Relaxed structures from a DFT study of Al substituting for Si at the (114)[1-10] symmetric tilt grain boundary in C11b WSi2

They can include metastable forms and reference structures, such as a clean host or a free molecule. Learned potentials proposed many of the starting structures, and made any amorphous part.

A periodic cell (AlSi95W48), relaxed in r2SCAN with the first 24 atoms held:
144
Lattice="6.8128 -5.9878 0 6.8128 5.9878 0 0 0 24.0096" pbc="T T T"
Si 7.663 -3.423 0.211
Si 5.392 2.565 0.211
Si 9.934 2.565 0.211
W 2.41 -1.005 0.593
W 6.952 -1.005 0.593
W 11.494 -1.005 0.593
Si 2.732 1.498 1.086
Si 7.274 1.498 1.086
Si 11.815 1.498 1.086
Si 4.811 -1.777 1.706
Si 9.353 -1.777 1.706
Si 7.082 4.211 1.706
Si 1.899 0.114 22.129
Si 6.441 0.114 22.129
Si 10.982 0.114 22.129
Si 6.487 -2.533 22.416
Si 4.215 3.455 22.416
Si 8.757 3.455 22.416
W 6.388 -5.093 22.952
W 4.117 0.895 22.952
W 8.659 0.895 22.952
Si 4.546 -1.522 23.356
Si 9.088 -1.522 23.356
Si 6.817 4.466 23.356
W 7.204 -5.238 2.113
W 4.933 0.749 2.113
W 9.474 0.749 2.113
Si 7.104 -2.681 2.596
Si 4.833 3.306 2.595
Si 9.375 3.306 2.595
Si 2.617 -0.098 3.074
Si 7.158 -0.098 3.075
Si 11.7 -0.097 3.075
W 4.868 -3.522 3.569
W 9.41 -3.522 3.568
W 7.138 2.466 3.569
Si 4.88 -0.937 4.102
Si 9.423 -0.936 4.101
Si 7.152 5.051 4.1
Si 7.142 -4.372 4.548
Si 4.872 1.615 4.548
Si 9.413 1.615 4.549
W 2.61 -1.805 5.059
W 7.151 -1.804 5.06
W 4.881 4.183 5.058
Si 2.604 0.758 5.559
Si 7.145 0.758 5.564
Si 11.688 0.759 5.563
Si 4.876 -2.655 6.043
Si 9.418 -2.655 6.039
Si 7.147 3.332 6.04
W 0.336 -0.082 6.527
W 4.876 -0.082 6.533
W 9.418 -0.08 6.53
Si 7.146 -3.495 7.059
Si 4.877 2.493 7.055
Si 9.417 2.49 7.06
Si 2.601 -0.926 7.533
Si 7.142 -0.923 7.543
Si 11.686 -0.92 7.536
W 2.604 1.627 8.015
W 7.145 1.627 8.029
W 11.691 1.631 8.028
Si 4.862 -1.766 8.526
Si 9.406 -1.764 8.514
Si 7.135 4.222 8.513
Si 7.156 -5.22 8.973
Si 4.886 0.771 8.976
Si 9.432 0.766 8.979
W 7.113 -2.644 9.499
W 4.843 3.349 9.481
W 9.384 3.342 9.493
Si 2.615 -0.118 10.078
Si 7.157 -0.123 10.123
Si 11.711 -0.116 10.118
Si 4.865 -3.458 10.414
Si 9.412 -3.466 10.392
Si 7.124 2.534 10.414
W 9.492 -0.895 10.944
W 7.215 5.088 10.934
W 4.917 -0.878 10.965
Si 4.569 1.563 11.342
Si 6.821 -4.47 11.367
Si 9.071 1.522 11.352
Si 3.679 -2.587 12.222
Si 8.244 -2.598 12.214
Si 5.985 3.431 12.25
W 2.231 0.947 12.508
W 6.686 1.008 12.589
W 11.222 0.989 12.592
Si 1.802 -1.518 13.085
Si 6.372 -1.501 13.089
Si 10.88 -1.521 13.098
Si 6.531 -4.211 13.72
Si 4.308 1.77 13.708
Si 8.82 1.776 13.717
W 4.153 -0.762 14.109
W 8.7 -0.72 14.102
W 6.418 5.234 14.116
Si 4.251 -3.314 14.604
Al 8.818 -3.342 14.58
Si 6.535 2.676 14.609
Si 1.929 0.088 15.063
Si 6.468 0.093 15.086
Si 11.013 0.091 15.089
W 6.463 -2.458 15.581
W 4.259 3.526 15.596
W 8.762 3.518 15.578
Si 6.49 -5.046 16.106
Si 4.189 0.942 16.103
Si 8.747 0.927 16.11
Si 8.761 -1.639 16.528
Si 4.219 -1.62 16.559
Si 6.482 4.373 16.558
W 8.743 -4.201 17.1
W 6.476 1.798 17.07
W 11.014 1.8 17.071
Si 1.936 -0.765 17.57
Si 6.48 -0.762 17.568
Si 11.019 -0.763 17.571
Si 8.747 2.651 18.048
Si 6.476 -3.333 18.051
Si 4.206 2.655 18.052
W 4.206 0.077 18.539
W 8.746 0.072 18.535
W 13.286 0.078 18.541
Si 4.201 -2.493 19.065
Si 8.744 -2.494 19.064
Si 6.473 3.494 19.065
Si 1.934 0.922 19.545
Si 6.476 0.918 19.547
Si 11.018 0.918 19.547
W 1.928 -1.634 20.036
W 6.469 -1.632 20.038
W 11.012 -1.632 20.039
Si 6.484 -4.225 20.523
Si 4.213 1.762 20.523
Si 8.755 1.761 20.521
Si 4.181 -0.769 20.982
Si 8.724 -0.77 20.983
Si 6.453 5.22 20.982
W 4.235 -3.348 21.505
W 8.777 -3.348 21.508
W 6.507 2.639 21.505

A periodic cell (AlSi95W48), relaxed in r2SCAN with the first 24 atoms held:
144
Lattice="6.8128 -5.9878 0 6.8128 5.9878 0 0 0 24.0096" pbc="T T T"
Si 7.663 -3.423 0.211
Si 5.392 2.565 0.211
Si 9.934 2.565 0.211
W 2.41 -1.005 0.593
W 6.952 -1.005 0.593
W 11.494 -1.005 0.593
Si 2.732 1.498 1.086
Si 7.274 1.498 1.086
Si 11.815 1.498 1.086
Si 4.811 -1.777 1.706
Si 9.353 -1.777 1.706
Si 7.082 4.211 1.706
Si 1.899 0.114 22.129
Si 6.441 0.114 22.129
Si 10.982 0.114 22.129
Si 6.487 -2.533 22.416
Si 4.215 3.455 22.416
Si 8.757 3.455 22.416
W 6.388 -5.093 22.952
W 4.117 0.895 22.952
W 8.659 0.895 22.952
Si 4.546 -1.522 23.356
Si 9.088 -1.522 23.356
Si 6.817 4.466 23.356
W 7.203 -5.238 2.113
W 4.933 0.75 2.113
W 9.474 0.75 2.113
Si 7.104 -2.681 2.596
Si 4.833 3.307 2.595
Si 9.375 3.307 2.595
Si 2.616 -0.097 3.074
Si 7.158 -0.097 3.075
Si 11.7 -0.096 3.075
W 4.867 -3.521 3.569
W 9.409 -3.521 3.568
W 7.138 2.467 3.568
Si 4.879 -0.935 4.102
Si 9.421 -0.935 4.101
Si 7.15 5.053 4.101
Si 7.14 -4.371 4.549
Si 4.87 1.616 4.549
Si 9.411 1.616 4.549
W 2.608 -1.803 5.058
W 7.15 -1.802 5.059
W 4.88 4.185 5.058
Si 2.601 0.76 5.56
Si 7.144 0.76 5.564
Si 11.686 0.761 5.563
Si 4.874 -2.652 6.042
Si 9.416 -2.652 6.04
Si 7.145 3.334 6.041
W 0.333 -0.08 6.528
W 4.874 -0.079 6.532
W 9.416 -0.079 6.529
Si 7.144 -3.491 7.059
Si 4.873 2.495 7.056
Si 9.415 2.494 7.059
Si 2.599 -0.922 7.534
Si 7.14 -0.919 7.541
Si 11.683 -0.919 7.536
W 2.6 1.63 8.018
W 7.144 1.63 8.027
W 11.686 1.632 8.027
Si 4.86 -1.763 8.523
Si 9.405 -1.761 8.517
Si 7.131 4.226 8.516
Si 7.152 -5.215 8.975
Si 4.881 0.776 8.978
Si 9.427 0.768 8.977
W 7.111 -2.637 9.493
W 9.382 3.345 9.493
W 4.843 3.35 9.483
Si 2.608 -0.118 10.081
Si 7.151 -0.12 10.116
Si 11.706 -0.115 10.106
Si 4.866 -3.452 10.413
Si 9.407 -3.458 10.396
Si 7.13 2.534 10.406
W 7.201 5.098 10.941
W 4.913 -0.873 10.958
W 9.485 -0.889 10.951
Si 6.833 -4.449 11.361
Si 9.087 1.531 11.354
Si 4.566 1.568 11.355
Si 3.674 -2.583 12.224
Si 8.257 -2.588 12.234
Si 5.996 3.402 12.247
W 2.228 0.987 12.503
W 6.705 0.983 12.582
W 11.266 0.986 12.569
Si 1.811 -1.484 13.104
Si 6.365 -1.517 13.076
Si 10.901 -1.515 13.077
Si 6.585 -4.246 13.729
Si 4.285 1.755 13.727
Si 8.83 1.759 13.714
W 4.203 -0.772 14.093
W 8.704 -0.767 14.121
W 6.377 5.199 14.096
Si 4.273 -3.321 14.593
Si 8.814 -3.32 14.604
Si 6.536 2.658 14.603
Al 1.923 0.11 15.079
Si 6.478 0.08 15.084
Si 11.007 0.087 15.08
W 6.499 -2.481 15.575
W 4.228 3.511 15.575
W 8.768 3.469 15.578
Si 6.481 -5.065 16.116
Si 4.199 0.925 16.111
Si 8.75 0.928 16.108
Si 4.208 -1.62 16.543
Si 6.503 4.37 16.545
Si 8.762 -1.623 16.559
W 8.747 -4.17 17.091
W 6.474 1.795 17.068
W 11.021 1.795 17.065
Si 1.938 -0.757 17.562
Si 6.479 -0.768 17.569
Si 11.024 -0.768 17.57
Si 6.476 -3.336 18.048
Si 4.211 2.651 18.049
Si 8.749 2.65 18.05
W 4.21 0.073 18.542
W 8.748 0.076 18.539
W 13.285 0.073 18.544
Si 4.203 -2.496 19.062
Si 8.746 -2.496 19.069
Si 6.475 3.492 19.063
Si 1.936 0.917 19.549
Si 6.478 0.916 19.547
Si 11.02 0.917 19.547
W 1.929 -1.634 20.034
W 6.471 -1.634 20.037
W 11.013 -1.634 20.037
Si 6.485 -4.227 20.523
Si 4.214 1.761 20.522
Si 8.756 1.761 20.522
Si 4.183 -0.771 20.983
Si 8.725 -0.77 20.983
Si 6.453 5.217 20.984
W 4.236 -3.348 21.504
W 8.778 -3.349 21.508
W 6.507 2.639 21.505

A periodic cell (AlSi95W48), relaxed in r2SCAN with the first 24 atoms held:
144
Lattice="6.8128 -5.9878 0 6.8128 5.9878 0 0 0 24.0096" pbc="T T T"
Si 7.663 -3.423 0.211
Si 5.392 2.565 0.211
Si 9.934 2.565 0.211
W 2.41 -1.005 0.593
W 6.952 -1.005 0.593
W 11.494 -1.005 0.593
Si 2.732 1.498 1.086
Si 7.274 1.498 1.086
Si 11.815 1.498 1.086
Si 4.811 -1.777 1.706
Si 9.353 -1.777 1.706
Si 7.082 4.211 1.706
Si 1.899 0.114 22.129
Si 6.441 0.114 22.129
Si 10.982 0.114 22.129
Si 6.487 -2.533 22.416
Si 4.215 3.455 22.416
Si 8.757 3.455 22.416
W 6.388 -5.093 22.952
W 4.117 0.895 22.952
W 8.659 0.895 22.952
Si 4.546 -1.522 23.356
Si 9.088 -1.522 23.356
Si 6.817 4.466 23.356
W 7.202 -5.239 2.112
W 4.931 0.749 2.112
W 9.473 0.748 2.112
Si 7.103 -2.682 2.595
Si 4.832 3.306 2.595
Si 9.374 3.305 2.595
Si 2.614 -0.099 3.074
Si 7.156 -0.099 3.075
Si 11.698 -0.098 3.075
W 4.865 -3.523 3.568
W 9.407 -3.523 3.567
W 7.136 2.465 3.568
Si 4.877 -0.938 4.101
Si 9.419 -0.938 4.1
Si 7.148 5.05 4.099
Si 7.138 -4.374 4.547
Si 4.867 1.613 4.548
Si 9.409 1.613 4.548
W 2.605 -1.807 5.057
W 7.147 -1.806 5.057
W 4.877 4.182 5.058
Si 2.599 0.756 5.559
Si 7.14 0.756 5.562
Si 11.682 0.758 5.563
Si 4.87 -2.656 6.041
Si 9.413 -2.656 6.039
Si 7.141 3.33 6.04
W 0.329 -0.085 6.526
W 4.87 -0.083 6.53
W 9.412 -0.083 6.529
Si 7.139 -3.497 7.055
Si 4.87 2.491 7.056
Si 9.411 2.488 7.058
Si 2.595 -0.927 7.532
Si 7.136 -0.926 7.539
Si 11.678 -0.923 7.536
W 2.598 1.624 8.017
W 7.137 1.624 8.026
W 11.682 1.626 8.024
Si 4.854 -1.769 8.522
Si 9.397 -1.768 8.517
Si 7.127 4.22 8.515
Si 7.148 -5.223 8.97
Si 4.876 0.769 8.977
Si 9.423 0.761 8.976
W 7.105 -2.649 9.483
W 4.837 3.346 9.487
W 9.377 3.337 9.485
Si 2.609 -0.125 10.079
Si 7.145 -0.131 10.113
Si 11.694 -0.118 10.116
Si 4.861 -3.46 10.416
Si 9.4 -3.467 10.398
Si 7.129 2.528 10.405
W 7.205 5.089 10.938
W 4.906 -0.882 10.962
W 9.47 -0.9 10.952
Si 6.828 -4.47 11.342
Si 9.078 1.526 11.348
Si 4.566 1.555 11.349
Si 3.7 -2.593 12.246
Si 8.235 -2.605 12.237
Si 5.984 3.404 12.237
W 2.249 0.966 12.523
W 6.713 0.988 12.583
W 11.224 0.969 12.56
Si 1.818 -1.512 13.077
Si 6.36 -1.51 13.101
Si 10.896 -1.524 13.08
Al 6.593 -4.182 13.713
Si 4.312 1.774 13.716
Si 8.836 1.775 13.714
W 4.154 -0.748 14.125
W 8.719 -0.746 14.121
W 6.421 5.188 14.117
Si 4.286 -3.312 14.607
Si 8.818 -3.304 14.61
Si 6.545 2.676 14.604
Si 1.913 0.106 15.053
Si 6.482 0.093 15.086
Si 11.038 0.102 15.064
W 6.499 -2.441 15.615
W 4.225 3.512 15.577
W 8.775 3.518 15.576
Si 6.479 -5.048 16.11
Si 4.208 0.93 16.111
Si 8.759 0.933 16.109
Si 4.219 -1.617 16.563
Si 8.768 -1.613 16.559
Si 6.493 4.367 16.558
W 8.752 -4.187 17.069
W 6.481 1.805 17.067
W 11.019 1.801 17.071
Si 1.941 -0.758 17.566
Si 6.483 -0.759 17.576
Si 11.025 -0.76 17.568
Si 4.21 2.653 18.049
Si 8.752 2.656 18.048
Si 6.481 -3.332 18.055
W 4.207 0.08 18.543
W 8.752 0.08 18.541
W 13.292 0.08 18.537
Si 4.205 -2.493 19.067
Si 8.747 -2.493 19.066
Si 6.477 3.494 19.066
Si 1.938 0.92 19.548
Si 6.48 0.92 19.548
Si 11.021 0.92 19.548
W 1.93 -1.631 20.035
W 6.473 -1.632 20.039
W 11.015 -1.631 20.035
Si 6.487 -4.225 20.524
Si 4.216 1.763 20.524
Si 8.758 1.764 20.523
Si 4.183 -0.769 20.984
Si 8.726 -0.768 20.984
Si 6.454 5.22 20.983
W 4.237 -3.348 21.505
W 8.779 -3.348 21.504
W 6.508 2.641 21.504

A periodic cell (AlSi95W48), relaxed in r2SCAN with the first 24 atoms held:
144
Lattice="6.8128 -5.9878 0 6.8128 5.9878 0 0 0 24.0096" pbc="T T T"
Si 7.663 -3.423 0.211
Si 5.392 2.565 0.211
Si 9.934 2.565 0.211
W 2.41 -1.005 0.593
W 6.952 -1.005 0.593
W 11.494 -1.005 0.593
Si 2.732 1.498 1.086
Si 7.274 1.498 1.086
Si 11.815 1.498 1.086
Si 4.811 -1.777 1.706
Si 9.353 -1.777 1.706
Si 7.082 4.211 1.706
Si 1.899 0.114 22.129
Si 6.441 0.114 22.129
Si 10.982 0.114 22.129
Si 6.487 -2.533 22.416
Si 4.215 3.455 22.416
Si 8.757 3.455 22.416
W 6.388 -5.093 22.952
W 4.117 0.895 22.952
W 8.659 0.895 22.952
Si 4.546 -1.522 23.356
Si 9.088 -1.522 23.356
Si 6.817 4.466 23.356
W 7.208 -5.238 2.106
W 9.478 0.75 2.11
W 4.938 0.75 2.11
Si 7.108 -2.682 2.596
Si 4.837 3.308 2.598
Si 9.379 3.308 2.598
Si 2.621 -0.097 3.076
Si 7.163 -0.098 3.078
Si 11.704 -0.096 3.076
W 4.872 -3.521 3.562
W 9.415 -3.521 3.561
W 7.144 2.465 3.565
Si 4.887 -0.936 4.103
Si 9.43 -0.936 4.103
Si 7.159 5.053 4.1
Si 7.149 -4.372 4.549
Si 4.878 1.617 4.551
Si 9.419 1.617 4.551
W 2.619 -1.804 5.057
W 7.16 -1.808 5.062
W 4.889 4.184 5.057
Si 2.614 0.762 5.56
Si 7.155 0.758 5.566
Si 11.696 0.762 5.56
Si 4.886 -2.653 6.042
Si 9.428 -2.653 6.041
Si 7.156 3.331 6.043
W 0.344 -0.094 6.495
W 4.888 -0.081 6.528
W 9.426 -0.081 6.528
Si 7.158 -3.514 7.08
Si 4.884 2.497 7.06
Si 9.433 2.495 7.059
Si 7.154 -0.926 7.541
Si 2.596 -0.909 7.552
Si 11.713 -0.907 7.553
W 2.656 1.645 8.005
W 7.16 1.632 8.029
W 11.666 1.647 8.009
Si 4.868 -1.763 8.514
Si 9.42 -1.764 8.514
Si 7.146 4.217 8.531
Al 7.183 -5.241 8.988
Si 4.906 0.765 8.978
Si 9.443 0.762 8.977
W 7.123 -2.605 9.513
W 4.844 3.341 9.51
W 9.396 3.338 9.511
Si 2.632 -0.131 10.133
Si 7.18 -0.119 10.115
Si 11.732 -0.121 10.131
Si 4.883 -3.469 10.397
Si 9.388 -3.478 10.393
Si 7.136 2.522 10.415
W 4.965 -0.9 10.953
W 9.507 -0.902 10.951
W 7.237 5.057 10.989
Si 4.524 1.515 11.35
Si 9.076 1.509 11.349
Si 6.802 -4.486 11.357
Si 3.69 -2.579 12.2
Si 8.226 -2.578 12.205
Si 5.946 3.396 12.22
W 2.124 0.996 12.614
W 6.672 0.987 12.601
W 11.215 0.995 12.601
Si 1.818 -1.512 13.106
Si 6.348 -1.513 13.092
Si 10.89 -1.509 13.093
Si 6.544 -4.219 13.714
Si 4.268 1.77 13.712
Si 8.814 1.771 13.709
W 4.144 -0.759 14.121
W 8.686 -0.758 14.119
W 6.416 5.227 14.125
Si 4.246 -3.315 14.601
Si 8.786 -3.314 14.603
Si 6.516 2.67 14.605
Si 1.92 0.09 15.088
Si 6.461 0.088 15.083
Si 11.005 0.089 15.084
W 6.48 -2.474 15.579
W 4.21 3.513 15.579
W 8.752 3.512 15.578
Si 6.466 -5.059 16.109
Si 4.195 0.929 16.109
Si 8.737 0.929 16.108
Si 4.205 -1.623 16.556
Si 8.747 -1.622 16.556
Si 6.476 4.365 16.558
W 8.736 -4.191 17.07
W 6.465 1.797 17.069
W 11.007 1.797 17.069
Si 1.928 -0.766 17.572
Si 6.47 -0.765 17.571
Si 11.011 -0.765 17.571
Si 6.469 -3.338 18.049
Si 4.198 2.65 18.049
Si 8.74 2.649 18.05
W 4.197 0.075 18.538
W 8.739 0.075 18.538
W 13.281 0.075 18.539
Si 4.196 -2.497 19.066
Si 8.738 -2.496 19.066
Si 6.467 3.491 19.066
Si 1.929 0.917 19.548
Si 6.471 0.917 19.548
Si 11.013 0.917 19.548
W 1.923 -1.634 20.035
W 6.465 -1.634 20.035
W 11.007 -1.634 20.034
Si 6.481 -4.226 20.523
Si 4.21 1.761 20.523
Si 8.752 1.761 20.523
Si 4.179 -0.77 20.983
Si 8.72 -0.77 20.983
Si 6.449 5.218 20.984
W 4.233 -3.349 21.503
W 8.775 -3.349 21.503
W 6.504 2.639 21.503

A periodic cell (AlSi95W48), relaxed in r2SCAN with the first 24 atoms held:
144
Lattice="6.8128 -5.9878 0 6.8128 5.9878 0 0 0 24.0096" pbc="T T T"
Si 7.663 -3.423 0.211
Si 5.392 2.565 0.211
Si 9.934 2.565 0.211
W 2.41 -1.005 0.593
W 6.952 -1.005 0.593
W 11.494 -1.005 0.593
Si 2.732 1.498 1.086
Si 7.274 1.498 1.086
Si 11.815 1.498 1.086
Si 4.811 -1.777 1.706
Si 9.353 -1.777 1.706
Si 7.082 4.211 1.706
Si 1.899 0.114 22.129
Si 6.441 0.114 22.129
Si 10.982 0.114 22.129
Si 6.487 -2.533 22.416
Si 4.215 3.455 22.416
Si 8.757 3.455 22.416
W 6.388 -5.093 22.952
W 4.117 0.895 22.952
W 8.659 0.895 22.952
Si 4.546 -1.522 23.356
Si 9.088 -1.522 23.356
Si 6.817 4.466 23.356
W 7.205 -5.238 2.111
W 4.934 0.75 2.112
W 9.475 0.749 2.112
Si 7.105 -2.681 2.595
Si 4.834 3.307 2.594
Si 9.376 3.306 2.594
Si 2.618 -0.097 3.074
Si 7.159 -0.098 3.074
Si 11.701 -0.097 3.074
W 4.869 -3.522 3.566
W 9.411 -3.522 3.567
W 7.139 2.466 3.567
Si 4.882 -0.936 4.101
Si 9.423 -0.936 4.1
Si 7.153 5.052 4.099
Si 7.143 -4.372 4.547
Si 4.872 1.615 4.548
Si 9.414 1.615 4.547
W 2.611 -1.804 5.056
W 7.153 -1.805 5.057
W 4.883 4.184 5.057
Si 2.606 0.76 5.56
Si 7.146 0.757 5.561
Si 11.689 0.76 5.562
Si 4.877 -2.655 6.041
Si 9.42 -2.653 6.04
Si 7.148 3.332 6.038
W 0.338 -0.082 6.524
W 4.878 -0.081 6.53
W 9.419 -0.081 6.525
Si 7.147 -3.495 7.056
Si 4.878 2.493 7.055
Si 9.419 2.49 7.055
Si 2.604 -0.923 7.532
Si 7.145 -0.924 7.541
Si 11.687 -0.919 7.537
W 2.609 1.63 8.024
W 7.146 1.627 8.023
W 11.692 1.628 8.025
Si 4.866 -1.765 8.522
Si 9.404 -1.763 8.516
Si 7.138 4.221 8.509
Si 7.164 -5.226 8.968
Si 4.89 0.772 8.975
Si 9.436 0.768 8.974
W 7.108 -2.657 9.481
W 4.846 3.35 9.485
W 9.386 3.344 9.485
Si 2.627 -0.111 10.089
Si 7.169 -0.143 10.111
Si 11.712 -0.113 10.122
Si 4.862 -3.457 10.411
Si 9.405 -3.45 10.411
Si 7.126 2.528 10.404
W 9.5 -0.87 10.932
W 7.237 5.081 10.935
W 4.922 -0.879 10.961
Si 9.078 1.542 11.342
Si 4.569 1.556 11.345
Si 6.803 -4.496 11.355
Si 3.692 -2.58 12.23
Al 8.181 -2.586 12.247
Si 5.981 3.428 12.237
W 2.211 0.916 12.563
W 6.719 1.013 12.575
W 11.188 0.997 12.615
Si 1.809 -1.534 13.096
Si 6.311 -1.453 13.119
Si 10.872 -1.516 13.075
Si 6.532 -4.195 13.693
Si 4.298 1.775 13.707
Si 8.833 1.773 13.719
W 4.14 -0.756 14.139
W 8.705 -0.742 14.141
W 6.428 5.238 14.115
Si 4.255 -3.314 14.614
Si 8.811 -3.323 14.603
Si 6.533 2.678 14.602
Si 1.915 0.094 15.079
Si 6.471 0.098 15.091
Si 11.016 0.089 15.085
W 6.489 -2.472 15.588
W 4.226 3.512 15.577
W 8.761 3.519 15.584
Si 6.473 -5.052 16.106
Si 4.2 0.929 16.113
Si 8.75 0.934 16.114
Si 4.212 -1.624 16.571
Si 8.757 -1.619 16.556
Si 6.485 4.37 16.554
W 8.742 -4.187 17.064
W 6.472 1.802 17.068
W 11.014 1.798 17.075
Si 1.934 -0.762 17.573
Si 6.478 -0.763 17.573
Si 11.019 -0.764 17.572
Si 6.474 -3.333 18.049
Si 4.205 2.653 18.049
Si 8.746 2.651 18.052
W 4.202 0.079 18.542
W 8.746 0.076 18.542
W 13.287 0.078 18.538
Si 4.201 -2.496 19.07
Si 8.743 -2.495 19.067
Si 6.472 3.494 19.066
Si 1.932 0.918 19.549
Si 6.476 0.918 19.549
Si 11.018 0.918 19.55
W 1.927 -1.632 20.036
W 6.469 -1.633 20.037
W 11.011 -1.633 20.035
Si 6.484 -4.226 20.524
Si 4.213 1.762 20.524
Si 8.755 1.762 20.525
Si 4.181 -0.769 20.985
Si 8.723 -0.769 20.984
Si 6.452 5.219 20.983
W 4.235 -3.349 21.505
W 8.777 -3.348 21.503
W 6.506 2.64 21.504

A periodic cell (AlSi95W48), relaxed in r2SCAN with the first 24 atoms held:
144
Lattice="6.8128 -5.9878 0 6.8128 5.9878 0 0 0 24.0096" pbc="T T T"
Si 7.663 -3.423 0.211
Si 5.392 2.565 0.211
Si 9.934 2.565 0.211
W 2.41 -1.005 0.593
W 6.952 -1.005 0.593
W 11.494 -1.005 0.593
Si 2.732 1.498 1.086
Si 7.274 1.498 1.086
Si 11.815 1.498 1.086
Si 4.811 -1.777 1.706
Si 9.353 -1.777 1.706
Si 7.082 4.211 1.706
Si 1.899 0.114 22.129
Si 6.441 0.114 22.129
Si 10.982 0.114 22.129
Si 6.487 -2.533 22.416
Si 4.215 3.455 22.416
Si 8.757 3.455 22.416
W 6.388 -5.093 22.952
W 4.117 0.895 22.952
W 8.659 0.895 22.952
Si 4.546 -1.522 23.356
Si 9.088 -1.522 23.356
Si 6.817 4.466 23.356
W 7.205 -5.238 2.109
W 4.935 0.75 2.109
W 9.476 0.75 2.11
Si 7.105 -2.681 2.594
Si 4.834 3.307 2.596
Si 9.377 3.307 2.595
Si 2.617 -0.098 3.074
Si 7.159 -0.097 3.074
Si 11.701 -0.097 3.076
W 4.868 -3.522 3.565
W 9.41 -3.523 3.561
W 7.141 2.467 3.566
Si 4.881 -0.935 4.1
Si 9.424 -0.936 4.101
Si 7.153 5.053 4.101
Si 7.144 -4.372 4.547
Si 4.872 1.617 4.548
Si 9.415 1.614 4.55
W 2.611 -1.805 5.056
W 7.153 -1.803 5.05
W 4.883 4.186 5.054
Si 2.605 0.762 5.56
Si 7.148 0.76 5.561
Si 11.689 0.759 5.564
Si 4.877 -2.654 6.039
Si 9.42 -2.652 6.042
Si 7.149 3.336 6.042
W 0.333 -0.081 6.528
W 4.881 -0.08 6.523
W 9.42 -0.084 6.533
Si 7.147 -3.491 7.049
Si 4.88 2.497 7.054
Si 9.42 2.493 7.058
Si 2.603 -0.922 7.538
Si 7.147 -0.92 7.532
Si 11.684 -0.921 7.545
W 2.611 1.617 7.976
W 7.151 1.631 8.02
W 11.687 1.629 8.023
Si 4.866 -1.76 8.512
Si 9.407 -1.782 8.547
Si 7.131 4.227 8.52
Si 7.182 -5.207 8.98
Si 4.876 0.779 8.976
Si 9.431 0.766 8.975
W 7.079 -2.63 9.465
W 4.874 3.358 9.49
W 9.386 3.35 9.491
Si 2.638 -0.129 10.144
Si 7.169 -0.113 10.089
Si 11.699 -0.117 10.111
Si 4.858 -3.464 10.408
Al 9.369 -3.505 10.409
Si 7.137 2.528 10.404
W 4.968 -0.903 10.946
W 9.468 -0.854 10.976
W 7.214 5.098 10.963
Si 6.831 -4.439 11.338
Si 9.104 1.557 11.348
Si 4.545 1.51 11.352
Si 3.726 -2.569 12.241
Si 5.96 3.404 12.218
Si 8.258 -2.565 12.265
W 2.106 0.986 12.65
W 6.714 0.983 12.575
W 11.245 0.996 12.594
Si 1.818 -1.52 13.085
Si 6.361 -1.516 13.091
Si 10.896 -1.51 13.085
Si 6.566 -4.216 13.71
Si 4.264 1.768 13.715
Si 8.834 1.772 13.71
W 4.159 -0.761 14.127
W 8.696 -0.753 14.132
W 6.428 5.228 14.122
Si 4.262 -3.319 14.608
Si 8.793 -3.317 14.624
Si 6.527 2.67 14.6
Si 1.93 0.085 15.092
Si 6.469 0.09 15.081
Si 11.016 0.088 15.083
W 6.488 -2.472 15.586
W 4.22 3.513 15.579
W 8.761 3.511 15.578
Si 6.475 -5.058 16.111
Si 4.204 0.929 16.112
Si 8.745 0.93 16.112
Si 4.213 -1.623 16.559
Si 8.755 -1.623 16.566
Si 6.486 4.364 16.557
W 8.744 -4.192 17.079
W 6.471 1.798 17.067
W 11.015 1.797 17.07
Si 1.934 -0.767 17.574
Si 6.476 -0.764 17.573
Si 11.019 -0.765 17.571
Si 8.746 2.65 18.05
Si 6.475 -3.338 18.052
Si 4.205 2.65 18.051
W 4.202 0.075 18.541
W 8.745 0.076 18.541
W 13.286 0.075 18.539
Si 4.201 -2.497 19.067
Si 8.743 -2.497 19.07
Si 6.472 3.491 19.067
Si 6.475 0.917 19.549
Si 11.018 0.917 19.549
Si 1.933 0.916 19.552
W 1.927 -1.635 20.035
W 6.469 -1.634 20.036
W 11.011 -1.634 20.035
Si 6.483 -4.227 20.524
Si 4.213 1.761 20.524
Si 8.755 1.761 20.524
Si 4.181 -0.77 20.984
Si 8.723 -0.77 20.984
Si 6.452 5.217 20.984
W 4.235 -3.349 21.504
W 8.777 -3.349 21.505
W 6.506 2.639 21.503
